Relaxed structures from a DFT study of (3-aminopropyl)triethoxysilane adsorbed on bare W(110)

They can include metastable forms and reference structures, such as a clean host or a free molecule. Learned potentials proposed many of the starting structures, and made any amorphous part.

A slab (C9H23NO3SiW84), relaxed in r2SCAN+rVV10 with the first 42 atoms held:
121
Lattice="12.9382 0 0 -5.9863 11.47 0 0 0 31" pbc="T T F"
W 3.862 0.273 5
W 11.586 0.819 5
W 6.373 1.365 5
W 1.159 1.912 5
W 8.883 2.458 5
W 3.669 3.004 5
W -1.545 3.55 5
W 6.179 4.096 5
W 0.966 4.643 5
W 8.69 5.189 5
W 3.476 5.735 5
W -1.738 6.281 5
W 5.986 6.827 5
W 0.772 7.374 5
W 8.497 7.92 5
W 3.283 8.466 5
W -1.931 9.012 5
W 5.793 9.558 5
W 0.579 10.104 5
W -4.635 10.651 5
W 3.09 11.197 5
W 0 0 7.235
W 7.724 0.546 7.235
W 2.51 1.092 7.235
W 10.235 1.639 7.235
W 5.021 2.185 7.235
W -0.193 2.731 7.235
W 7.531 3.277 7.235
W 2.317 3.823 7.235
W 10.042 4.37 7.235
W 4.828 4.916 7.235
W -0.386 5.462 7.235
W 7.338 6.008 7.235
W 2.124 6.554 7.235
W -3.09 7.101 7.235
W 4.635 7.647 7.235
W -0.579 8.193 7.235
W 7.145 8.739 7.235
W 1.931 9.285 7.235
W -3.283 9.832 7.235
W 4.441 10.378 7.235
W -0.772 10.924 7.235
W 3.854 0.262 9.475
W 11.588 0.82 9.466
W 6.371 1.365 9.463
W 1.154 1.902 9.473
W 8.885 2.453 9.467
W 3.671 3.003 9.457
W -1.544 3.556 9.467
W 6.184 4.108 9.474
W 0.968 4.646 9.469
W 8.688 5.193 9.472
W 3.475 5.734 9.47
W -1.743 6.287 9.469
W 5.992 6.836 9.474
W 0.77 7.374 9.474
W 8.494 7.922 9.498
W 3.283 8.462 9.469
W -1.934 9.013 9.469
W 5.804 9.57 9.482
W 0.581 10.106 9.471
W -4.639 10.641 9.486
W 3.094 11.192 9.471
W 7.729 0.54 11.648
W 2.533 1.133 11.584
W 10.223 1.642 11.623
W 5.039 2.191 11.642
W -0.199 2.759 11.61
W 7.544 3.232 11.603
W 2.307 3.835 11.643
W 10.056 4.358 11.617
W 4.801 4.91 11.605
W -0.383 5.47 11.647
W 2.113 6.553 11.646
W -3.067 7.084 11.618
W 4.608 7.65 11.609
W -0.568 8.183 11.63
W 1.925 9.283 11.639
W 4.421 10.386 11.613
W -0.747 10.927 11.612
W -0.011 0.022 11.734
W 7.351 5.995 11.743
W 7.149 8.766 11.689
W -3.274 9.832 11.745
H 6.561 8.143 13.546
O 0.221 0.107 13.931
O -3.348 10.085 13.945
H 6.792 4.578 13.97
N 7.31 5.458 14.013
H -1.39 10.639 14.142
H -0.043 2.121 14.18
H 8.284 5.196 14.164
H 10.668 1.015 14.417
Si -4.951 10.194 14.42
C 6.948 8.657 14.482
H -1.618 8.19 14.665
C -0.165 1.219 14.794
C -2.173 10.257 14.808
H 5.987 8.968 14.918
H 5.756 6.407 15.038
H 8.621 7.382 15.004
C 6.826 6.229 15.178
C 11.355 1.062 15.268
C 7.581 7.543 15.313
C -1.772 8.953 15.434
H -2.413 11.023 15.543
H 0.558 1.267 15.609
H 11.222 0.154 15.859
H 11.078 1.922 15.881
H -0.829 9.085 15.97
O -4.65 10.505 16.021
H 6.953 5.621 16.08
H -2.529 8.607 16.14
H 7.612 7.84 16.364
H 6.602 9.77 16.986
C 7.453 10.441 17.162
H -5.9 11.435 17.363
H -4.28 8.97 18.185
C -4.678 9.972 18.353
H -3.838 10.646 18.526
H 7.64 9.952 19.25

A slab (C9H23NO3SiW84), relaxed in r2SCAN+rVV10 with the first 42 atoms held:
121
Lattice="12.9382 0 0 -5.9863 11.47 0 0 0 31" pbc="T T F"
W 3.862 0.273 5
W 11.586 0.819 5
W 6.373 1.365 5
W 1.159 1.912 5
W 8.883 2.458 5
W 3.669 3.004 5
W -1.545 3.55 5
W 6.179 4.096 5
W 0.966 4.643 5
W 8.69 5.189 5
W 3.476 5.735 5
W -1.738 6.281 5
W 5.986 6.827 5
W 0.772 7.374 5
W 8.497 7.92 5
W 3.283 8.466 5
W -1.931 9.012 5
W 5.793 9.558 5
W 0.579 10.104 5
W -4.635 10.651 5
W 3.09 11.197 5
W 0 0 7.235
W 7.724 0.546 7.235
W 2.51 1.092 7.235
W 10.235 1.639 7.235
W 5.021 2.185 7.235
W -0.193 2.731 7.235
W 7.531 3.277 7.235
W 2.317 3.823 7.235
W 10.042 4.37 7.235
W 4.828 4.916 7.235
W -0.386 5.462 7.235
W 7.338 6.008 7.235
W 2.124 6.554 7.235
W -3.09 7.101 7.235
W 4.635 7.647 7.235
W -0.579 8.193 7.235
W 7.145 8.739 7.235
W 1.931 9.285 7.235
W -3.283 9.832 7.235
W 4.441 10.378 7.235
W -0.772 10.924 7.235
W 3.866 0.272 9.47
W 11.588 0.821 9.469
W 6.367 1.354 9.478
W 1.161 1.911 9.475
W 8.883 2.461 9.46
W 3.671 3.006 9.471
W -1.544 3.547 9.471
W 6.182 4.097 9.466
W 0.964 4.641 9.47
W 8.697 5.201 9.478
W 3.472 5.737 9.471
W -1.737 6.279 9.464
W 5.983 6.827 9.47
W 0.778 7.386 9.478
W 8.495 7.92 9.467
W 3.28 8.467 9.471
W -1.93 9.009 9.486
W 5.795 9.56 9.469
W 0.576 10.102 9.482
W -4.631 10.65 9.469
W 3.082 11.188 9.476
W 0.003 0.004 11.639
W 7.744 0.578 11.591
W 2.498 1.101 11.631
W 10.245 1.637 11.642
W 5.013 2.202 11.612
W -0.191 2.726 11.646
W 7.531 3.29 11.642
W 2.318 3.821 11.641
W 10.049 4.354 11.616
W 4.824 4.92 11.644
W -0.372 5.45 11.619
W 7.313 6.005 11.62
W 2.135 6.549 11.623
W 4.643 7.638 11.625
W -0.564 8.187 11.615
W 7.134 8.74 11.623
W -3.302 9.848 11.607
W 4.461 10.382 11.614
W -3.092 7.109 11.745
W 1.928 9.291 11.745
W -0.772 10.914 11.744
N -3.127 7.069 14.028
O 1.905 9.606 13.995
H 3.937 9.856 14.046
O -0.541 10.979 14.039
H 5.108 1.532 14.089
H -0.538 7.546 14.072
H 8.916 6.63 14.222
H -2.858 9.156 14.205
H -2.42 6.377 14.269
H 2.927 0.347 14.436
H 3.403 7.5 14.683
Si 0.407 9.775 14.718
C 5.016 0.693 14.79
C 3.15 9.629 14.776
C -2.966 8.29 14.869
C -0.426 8.137 14.997
C 3.602 0.544 15.275
C 3.401 8.299 15.43
H -3.878 8.438 15.451
H 3.084 10.451 15.485
H 5.732 0.86 15.595
H 0.334 7.577 15.558
H 3.284 1.473 15.753
C -1.754 8.172 15.775
H 4.382 8.315 15.911
H -2.488 11.199 15.996
H 2.648 8.078 16.19
O 0.865 10.362 16.173
H -1.855 7.261 16.378
H -1.78 9.001 16.488
H -0.804 10.662 17.373
C 0.279 10.516 17.454
H 0.173 8.414 17.95
H 0.692 11.435 17.882
C 0.596 9.337 18.348
H 1.676 9.21 18.437
H 0.185 9.498 19.347

A slab (C9H23NO3SiW84), relaxed in r2SCAN+rVV10 with the first 42 atoms held:
121
Lattice="12.9382 0 0 -5.9863 11.47 0 0 0 31" pbc="T T F"
W 3.862 0.273 5
W 11.586 0.819 5
W 6.373 1.365 5
W 1.159 1.912 5
W 8.883 2.458 5
W 3.669 3.004 5
W -1.545 3.55 5
W 6.179 4.096 5
W 0.966 4.643 5
W 8.69 5.189 5
W 3.476 5.735 5
W -1.738 6.281 5
W 5.986 6.827 5
W 0.772 7.374 5
W 8.497 7.92 5
W 3.283 8.466 5
W -1.931 9.012 5
W 5.793 9.558 5
W 0.579 10.104 5
W -4.635 10.651 5
W 3.09 11.197 5
W 0 0 7.235
W 7.724 0.546 7.235
W 2.51 1.092 7.235
W 10.235 1.639 7.235
W 5.021 2.185 7.235
W -0.193 2.731 7.235
W 7.531 3.277 7.235
W 2.317 3.823 7.235
W 10.042 4.37 7.235
W 4.828 4.916 7.235
W -0.386 5.462 7.235
W 7.338 6.008 7.235
W 2.124 6.554 7.235
W -3.09 7.101 7.235
W 4.635 7.647 7.235
W -0.579 8.193 7.235
W 7.145 8.739 7.235
W 1.931 9.285 7.235
W -3.283 9.832 7.235
W 4.441 10.378 7.235
W -0.772 10.924 7.235
W 3.861 0.273 9.472
W 11.588 0.82 9.469
W 6.371 1.365 9.471
W 1.158 1.911 9.474
W 8.883 2.46 9.473
W 3.668 3.005 9.47
W -1.544 3.55 9.475
W 6.178 4.098 9.471
W 0.968 4.641 9.47
W 8.691 5.189 9.472
W 3.486 5.748 9.482
W -1.738 6.281 9.474
W 5.987 6.827 9.469
W 0.773 7.373 9.471
W 8.498 7.922 9.47
W 3.278 8.469 9.467
W -1.93 9.012 9.473
W 5.785 9.544 9.481
W 0.579 10.104 9.472
W -4.637 10.651 9.47
W 3.09 11.198 9.472
W 12.934 0.004 11.635
W 7.722 0.544 11.633
W 2.511 1.087 11.636
W 10.234 1.645 11.642
W 5.023 2.176 11.63
W -0.199 2.732 11.637
W 7.541 3.276 11.634
W 2.316 3.824 11.633
W 10.049 4.366 11.647
W 4.842 4.908 11.629
W -0.388 5.461 11.638
W 7.355 5.995 11.617
W 2.112 6.565 11.619
W -3.082 7.096 11.635
W -0.578 8.195 11.637
W 7.163 8.738 11.624
W 1.921 9.292 11.631
W -3.275 9.833 11.637
W 4.428 10.397 11.616
W -0.776 10.923 11.644
W 4.631 7.651 11.766
N 4.752 7.678 14.012
H 6.812 8.114 13.996
H 2.713 3.924 14.211
H 4.612 6.698 14.285
H 3.927 8.171 14.344
H 5.571 2.316 14.502
H 7.18 3.043 14.595
H 1.967 6.274 14.646
C 5.956 8.232 14.685
H 7.301 0.572 14.829
H 7.164 5.904 14.81
H 5.8 9.304 14.817
O 4.285 4.974 14.999
C 6.423 2.493 15.177
C 2.96 4.435 15.156
H 0.962 5.124 15.521
C 1.972 5.533 15.453
C 6.985 1.187 15.676
C 6.741 6.064 15.812
H 2.962 3.671 15.94
C 6.325 7.543 15.989
H 6.23 0.636 16.238
Si 5.424 4.808 16.177
H 7.849 1.362 16.319
O 5.989 3.284 16.284
H 2.222 6.03 16.393
H 7.162 8.11 16.407
H 7.559 5.833 16.502
H 5.503 7.639 16.707
O 4.695 5.117 17.602
H 4.899 3.388 18.715
H 7.127 4.479 18.725
C 4.973 4.472 18.845
C 6.338 4.847 19.383
H 4.187 4.788 19.534
H 6.431 5.931 19.472
H 6.491 4.405 20.369

A slab (W84), relaxed in r2SCAN+rVV10 with the first 42 atoms held:
84
Lattice="12.9382 0 0 -5.9863 11.47 0 0 0 24" pbc="T T F"
W 3.862 0.273 5
W 11.586 0.819 5
W 6.373 1.365 5
W 1.159 1.912 5
W 8.883 2.458 5
W 3.669 3.004 5
W -1.545 3.55 5
W 6.179 4.096 5
W 0.966 4.643 5
W 8.69 5.189 5
W 3.476 5.735 5
W -1.738 6.281 5
W 5.986 6.827 5
W 0.772 7.374 5
W 8.497 7.92 5
W 3.283 8.466 5
W -1.931 9.012 5
W 5.793 9.558 5
W 0.579 10.104 5
W -4.635 10.651 5
W 3.09 11.197 5
W 0 0 7.235
W 7.724 0.546 7.235
W 2.51 1.092 7.235
W 10.235 1.639 7.235
W 5.021 2.185 7.235
W -0.193 2.731 7.235
W 7.531 3.277 7.235
W 2.317 3.823 7.235
W 10.042 4.37 7.235
W 4.828 4.916 7.235
W -0.386 5.462 7.235
W 7.338 6.008 7.235
W 2.124 6.554 7.235
W -3.09 7.101 7.235
W 4.635 7.647 7.235
W -0.579 8.193 7.235
W 7.145 8.739 7.235
W 1.931 9.285 7.235
W -3.283 9.832 7.235
W 4.441 10.378 7.235
W -0.772 10.924 7.235
W 3.862 0.273 9.473
W 11.586 0.819 9.473
W 6.372 1.365 9.473
W 1.158 1.911 9.473
W 8.883 2.458 9.473
W 3.669 3.004 9.473
W -1.545 3.55 9.473
W 6.179 4.096 9.473
W 0.966 4.642 9.473
W 8.69 5.189 9.473
W 3.476 5.735 9.473
W -1.738 6.281 9.473
W 5.986 6.827 9.473
W 0.772 7.373 9.473
W 8.497 7.92 9.473
W 3.283 8.466 9.473
W -1.931 9.012 9.473
W 5.793 9.558 9.473
W 0.579 10.104 9.473
W -4.635 10.65 9.473
W 3.09 11.197 9.473
W -0.001 -0.001 11.636
W 7.724 0.546 11.636
W 2.51 1.092 11.636
W 10.234 1.638 11.636
W 5.021 2.184 11.636
W -0.194 2.731 11.635
W 7.531 3.277 11.636
W 2.317 3.823 11.636
W 10.041 4.369 11.636
W 4.827 4.915 11.636
W -0.386 5.462 11.636
W 7.338 6.008 11.635
W 2.124 6.554 11.636
W -3.09 7.1 11.636
W 4.634 7.646 11.635
W -0.58 8.192 11.636
W 7.145 8.739 11.636
W 1.931 9.285 11.635
W -3.283 9.831 11.636
W 4.441 10.377 11.636
W -0.773 10.924 11.636

The free adsorbate (C9H23NO3Si), relaxed in r2SCAN+rVV10:
37
C9H23NO3Si
N -1.048 -3.914 -2.113
C -0.87 -3.802 -0.666
C -0.208 -2.476 -0.309
C -1.044 -1.253 -0.695
Si -0.182 0.344 -0.365
O -1.246 1.542 -0.698
C -0.866 2.916 -0.668
C -2.071 3.769 -0.987
O 0.343 0.488 1.189
C -0.558 0.556 2.289
C 0.212 0.918 3.537
O 1.166 0.452 -1.273
C 2.421 0.992 -0.867
C 3.333 -0.099 -0.349
H -0.144 -3.976 -2.567
H -1.547 -4.763 -2.347
H -1.863 -3.844 -0.206
H -0.279 -4.623 -0.231
H 0.002 -2.468 0.766
H 0.768 -2.427 -0.806
H -1.998 -1.263 -0.154
H -1.304 -1.308 -1.755
H -0.468 3.17 0.323
H -0.067 3.089 -1.399
H -2.862 3.601 -0.256
H -2.46 3.521 -1.975
H -1.803 4.827 -0.974
H -1.056 -0.414 2.416
H -1.339 1.3 2.087
H 0.696 1.887 3.418
H 0.982 0.172 3.738
H -0.457 0.967 4.398
H 2.857 1.476 -1.745
H 2.274 1.757 -0.098
H 2.899 -0.563 0.537
H 4.309 0.314 -0.083
H 3.478 -0.865 -1.112

A slab (C9H23NO3SiW84), relaxed in rev-vdW-DF2 with the first 42 atoms held:
121
Lattice="12.9809 0 0 -6.0061 11.5079 0 0 0 31.1023" pbc="T T F"
W 3.875 0.274 5.016
W 11.624 0.822 5.016
W 6.394 1.369 5.016
W 1.163 1.918 5.016
W 8.912 2.466 5.016
W 3.681 3.014 5.016
W -1.55 3.562 5.016
W 6.199 4.109 5.016
W 0.969 4.658 5.016
W 8.719 5.206 5.016
W 3.487 5.754 5.016
W -1.744 6.302 5.016
W 6.006 6.849 5.016
W 0.774 7.398 5.016
W 8.525 7.946 5.016
W 3.294 8.494 5.016
W -1.937 9.042 5.016
W 5.812 9.589 5.016
W 0.581 10.137 5.016
W -4.65 10.686 5.016
W 3.1 11.234 5.016
W 0 0 7.259
W 7.75 0.548 7.259
W 2.518 1.096 7.259
W 10.269 1.644 7.259
W 5.038 2.192 7.259
W -0.194 2.74 7.259
W 7.556 3.288 7.259
W 2.325 3.836 7.259
W 10.075 4.384 7.259
W 4.844 4.932 7.259
W -0.387 5.48 7.259
W 7.362 6.028 7.259
W 2.131 6.576 7.259
W -3.1 7.124 7.259
W 4.65 7.672 7.259
W -0.581 8.22 7.259
W 7.169 8.768 7.259
W 1.937 9.316 7.259
W -3.294 9.864 7.259
W 4.456 10.412 7.259
W -0.775 10.96 7.259
W 3.867 0.262 9.505
W 11.628 0.822 9.498
W 6.392 1.37 9.492
W 1.158 1.908 9.503
W 8.916 2.461 9.496
W 3.684 3.014 9.489
W -1.551 3.567 9.496
W 6.205 4.123 9.505
W 0.972 4.661 9.497
W 8.717 5.211 9.503
W 3.486 5.753 9.5
W -1.748 6.307 9.499
W 6.011 6.856 9.501
W 0.773 7.399 9.503
W 8.521 7.947 9.527
W 3.295 8.49 9.499
W -1.941 9.044 9.501
W 5.823 9.602 9.512
W 0.583 10.139 9.5
W -4.652 10.678 9.516
W 3.105 11.229 9.5
W 2.541 1.135 11.62
W -0.201 2.766 11.645
W 7.573 3.242 11.637
W 4.817 4.929 11.642
W 4.625 7.677 11.649
W -0.749 10.963 11.646
W 7.759 0.538 11.68
W 10.259 1.647 11.662
W 5.056 2.199 11.678
W 2.315 3.848 11.678
W 10.088 4.372 11.657
W -0.388 5.489 11.679
W 2.12 6.575 11.681
W -3.076 7.108 11.657
W -0.569 8.211 11.668
W 7.169 8.786 11.699
W 1.933 9.311 11.675
W 4.439 10.421 11.652
W -0.006 0.018 11.77
W 7.376 6.02 11.779
W -3.289 9.864 11.778
H 6.589 8.266 13.667
O 0.23 0.102 13.999
H 6.822 4.592 14.009
O -3.354 10.117 14.012
N 7.352 5.477 14.056
H -0.068 2.128 14.208
H 8.335 5.203 14.192
H -1.389 10.702 14.164
H 10.698 0.972 14.481
C 6.997 8.705 14.628
Si -4.945 10.248 14.553
H -1.56 8.232 14.677
C -0.172 1.232 14.848
C -2.155 10.299 14.853
H 8.69 7.399 15.031
H 5.807 6.436 15.107
H 6.046 9.005 15.114
C 6.884 6.245 15.238
C 11.391 1.063 15.334
C 7.657 7.554 15.392
C -1.715 8.993 15.461
H -2.387 11.064 15.604
H 0.561 1.311 15.664
H 11.098 1.947 15.921
H 11.275 0.169 15.966
H -0.757 9.141 15.983
H 7.009 5.618 16.138
O -4.613 10.611 16.142
H -2.454 8.62 16.185
H 7.734 7.81 16.46
H 6.721 9.812 17.152
C -5.418 10.513 17.311
H -5.859 11.502 17.529
H -4.139 9.061 18.294
C -4.564 10.058 18.48
H -3.733 10.759 18.641
H -5.166 10.014 19.4

A slab (C9H23NO3SiW84), relaxed in vdW-DF2 with the first 42 atoms held:
121
Lattice="13.2824 0 0 -6.1456 11.7751 0 0 0 31.8246" pbc="T T F"
W 3.965 0.28 5.133
W 11.894 0.841 5.133
W 6.543 1.401 5.133
W 1.19 1.963 5.133
W 9.119 2.523 5.133
W 3.767 3.084 5.133
W -1.586 3.644 5.133
W 6.343 4.205 5.133
W 0.992 4.766 5.133
W 8.921 5.327 5.133
W 3.568 5.888 5.133
W -1.784 6.448 5.133
W 6.145 7.009 5.133
W 0.792 7.57 5.133
W 8.723 8.131 5.133
W 3.37 8.691 5.133
W -1.982 9.252 5.133
W 5.947 9.812 5.133
W 0.594 10.373 5.133
W -4.758 10.934 5.133
W 3.172 11.495 5.133
W 0 0 7.427
W 7.929 0.56 7.427
W 2.577 1.121 7.427
W 10.507 1.683 7.427
W 5.155 2.243 7.427
W -0.198 2.804 7.427
W 7.731 3.364 7.427
W 2.379 3.925 7.427
W 10.309 4.486 7.427
W 4.956 5.047 7.427
W -0.396 5.607 7.427
W 7.533 6.168 7.427
W 2.181 6.728 7.427
W -3.172 7.29 7.427
W 4.758 7.85 7.427
W -0.594 8.411 7.427
W 7.335 8.972 7.427
W 1.982 9.532 7.427
W -3.37 10.094 7.427
W 4.559 10.654 7.427
W -0.792 11.215 7.427
W 3.959 0.272 9.731
W 11.902 0.838 9.73
W 6.541 1.403 9.716
W 1.187 1.954 9.729
W 9.124 2.519 9.722
W 3.77 3.084 9.714
W -1.587 3.648 9.722
W 6.352 4.221 9.734
W 0.994 4.769 9.721
W 8.919 5.33 9.73
W 3.566 5.887 9.725
W -1.787 6.451 9.724
W 6.145 7.008 9.721
W 0.79 7.572 9.728
W 8.718 8.124 9.743
W 3.37 8.687 9.723
W -1.991 9.256 9.731
W 5.953 9.822 9.728
W 0.595 10.375 9.725
W -4.757 10.932 9.742
W 3.175 11.491 9.725
W 2.596 1.153 11.907
W 10.501 1.685 11.941
W -0.205 2.824 11.923
W 7.751 3.324 11.916
W 10.322 4.475 11.939
W 4.93 5.046 11.921
W -0.399 5.614 11.95
W -3.152 7.276 11.931
W 4.74 7.854 11.936
W -0.584 8.404 11.945
W 7.319 8.961 11.91
W 4.549 10.657 11.931
W -0.77 11.216 11.922
W 0.007 0.004 12.034
W 7.939 0.551 11.952
W 5.168 2.249 11.95
W 2.371 3.933 11.951
W 2.173 6.731 11.954
W 1.979 9.53 11.954
W -3.381 10.094 12.036
W 7.542 6.173 12.085
H 6.806 8.948 14.413
H 7.006 4.833 14.469
N 7.535 5.708 14.475
O 0.333 0.092 14.568
H -0.248 2.076 14.623
H 8.505 5.436 14.649
O -3.482 10.393 14.585
H -1.457 10.812 14.577
H 11 0.669 15.092
H -1.737 8.389 15.208
C -0.211 1.252 15.337
H 8.875 7.656 15.334
C -2.184 10.505 15.33
Si -4.962 10.636 15.35
H 6.012 6.822 15.412
C 7.25 9.101 15.406
C 7.043 6.541 15.634
C 11.687 0.947 15.895
C 7.929 7.792 15.868
C -1.79 9.178 15.962
H 6.382 9.321 16.044
H 0.508 1.505 16.117
H -2.285 11.3 16.066
H 11.293 1.841 16.387
H -0.799 9.281 16.414
H 7.033 5.912 16.53
H 11.711 0.136 16.628
H -2.494 8.881 16.743
H 8.181 7.86 16.931
O -4.555 11.14 16.875
H 7.17 10.306 18.01
C -5.265 10.988 18.132
H 0.484 0.194 18.413
H -3.93 9.477 18.933
C -4.305 10.467 19.2
H -3.454 11.142 19.308
H -4.818 10.396 20.163

A slab (W84), relaxed in rev-vdW-DF2 with the first 42 atoms held:
84
Lattice="12.9809 0 0 -6.0061 11.5079 0 0 0 31.1023" pbc="T T F"
W 3.875 0.274 5.016
W 11.624 0.822 5.016
W 6.394 1.369 5.016
W 1.163 1.918 5.016
W 8.912 2.466 5.016
W 3.681 3.014 5.016
W -1.55 3.562 5.016
W 6.199 4.109 5.016
W 0.969 4.658 5.016
W 8.719 5.206 5.016
W 3.487 5.754 5.016
W -1.744 6.302 5.016
W 6.006 6.849 5.016
W 0.774 7.398 5.016
W 8.525 7.946 5.016
W 3.294 8.494 5.016
W -1.937 9.042 5.016
W 5.812 9.589 5.016
W 0.581 10.137 5.016
W -4.65 10.686 5.016
W 3.1 11.234 5.016
W 0 0 7.259
W 7.75 0.548 7.259
W 2.518 1.096 7.259
W 10.269 1.644 7.259
W 5.038 2.192 7.259
W -0.194 2.74 7.259
W 7.556 3.288 7.259
W 2.325 3.836 7.259
W 10.075 4.384 7.259
W 4.844 4.932 7.259
W -0.387 5.48 7.259
W 7.362 6.028 7.259
W 2.131 6.576 7.259
W -3.1 7.124 7.259
W 4.65 7.672 7.259
W -0.581 8.22 7.259
W 7.169 8.768 7.259
W 1.937 9.316 7.259
W -3.294 9.864 7.259
W 4.456 10.412 7.259
W -0.775 10.96 7.259
W 3.875 0.274 9.502
W 11.624 0.822 9.502
W 6.393 1.37 9.503
W 1.162 1.918 9.503
W 8.912 2.466 9.502
W 3.681 3.014 9.502
W -1.55 3.562 9.503
W 6.2 4.11 9.503
W 0.968 4.657 9.503
W 8.718 5.206 9.502
W 3.487 5.754 9.502
W -1.744 6.302 9.502
W 6.006 6.849 9.503
W 0.775 7.397 9.503
W 8.524 7.946 9.502
W 3.293 8.493 9.502
W -1.938 9.042 9.502
W 5.812 9.589 9.502
W 0.581 10.137 9.503
W -4.65 10.685 9.503
W 3.1 11.233 9.503
W 0 -0.001 11.67
W 7.75 0.547 11.67
W 2.518 1.095 11.67
W 10.268 1.643 11.67
W 5.037 2.192 11.67
W -0.194 2.74 11.67
W 7.556 3.287 11.67
W 2.325 3.835 11.67
W 10.074 4.383 11.67
W 4.843 4.931 11.67
W -0.388 5.479 11.67
W 7.362 6.027 11.67
W 2.131 6.575 11.67
W -3.1 7.123 11.67
W 4.649 7.671 11.67
W -0.582 8.219 11.67
W 7.168 8.767 11.67
W 1.937 9.315 11.67
W -3.294 9.863 11.67
W 4.456 10.411 11.67
W -0.776 10.959 11.67

A slab (W84), relaxed in vdW-DF2 with the first 42 atoms held:
84
Lattice="13.2824 0 0 -6.1456 11.7751 0 0 0 31.8246" pbc="T T F"
W 3.965 0.28 5.133
W 11.894 0.841 5.133
W 6.543 1.401 5.133
W 1.19 1.963 5.133
W 9.119 2.523 5.133
W 3.767 3.084 5.133
W -1.586 3.644 5.133
W 6.343 4.205 5.133
W 0.992 4.766 5.133
W 8.921 5.327 5.133
W 3.568 5.888 5.133
W -1.784 6.448 5.133
W 6.145 7.009 5.133
W 0.792 7.57 5.133
W 8.723 8.131 5.133
W 3.37 8.691 5.133
W -1.982 9.252 5.133
W 5.947 9.812 5.133
W 0.594 10.373 5.133
W -4.758 10.934 5.133
W 3.172 11.495 5.133
W 0 0 7.427
W 7.929 0.56 7.427
W 2.577 1.121 7.427
W 10.507 1.683 7.427
W 5.155 2.243 7.427
W -0.198 2.804 7.427
W 7.731 3.364 7.427
W 2.379 3.925 7.427
W 10.309 4.486 7.427
W 4.956 5.047 7.427
W -0.396 5.607 7.427
W 7.533 6.168 7.427
W 2.181 6.728 7.427
W -3.172 7.29 7.427
W 4.758 7.85 7.427
W -0.594 8.411 7.427
W 7.335 8.972 7.427
W 1.982 9.532 7.427
W -3.37 10.094 7.427
W 4.559 10.654 7.427
W -0.792 11.215 7.427
W 3.965 0.28 9.728
W 11.895 0.841 9.728
W 6.542 1.402 9.728
W 1.19 1.962 9.728
W 9.119 2.523 9.728
W 3.767 3.084 9.728
W -1.586 3.645 9.728
W 6.344 4.205 9.728
W 0.991 4.766 9.728
W 8.921 5.327 9.728
W 3.569 5.888 9.728
W -1.784 6.448 9.728
W 6.146 7.009 9.728
W 0.793 7.57 9.728
W 8.723 8.13 9.728
W 3.37 8.691 9.728
W -1.982 9.252 9.728
W 5.947 9.813 9.728
W 0.595 10.373 9.728
W -4.758 10.934 9.728
W 3.172 11.495 9.728
W 0 0 11.947
W 7.93 0.561 11.947
W 2.577 1.121 11.947
W 10.507 1.682 11.947
W 5.154 2.243 11.947
W -0.199 2.804 11.947
W 7.732 3.364 11.947
W 2.379 3.925 11.947
W 10.309 4.486 11.947
W 4.956 5.046 11.947
W -0.396 5.607 11.947
W 7.534 6.168 11.947
W 2.181 6.729 11.947
W -3.172 7.289 11.947
W 4.758 7.85 11.947
W -0.594 8.411 11.947
W 7.335 8.972 11.947
W 1.982 9.532 11.947
W -3.37 10.093 11.947
W 4.559 10.654 11.947
W -0.793 11.214 11.947
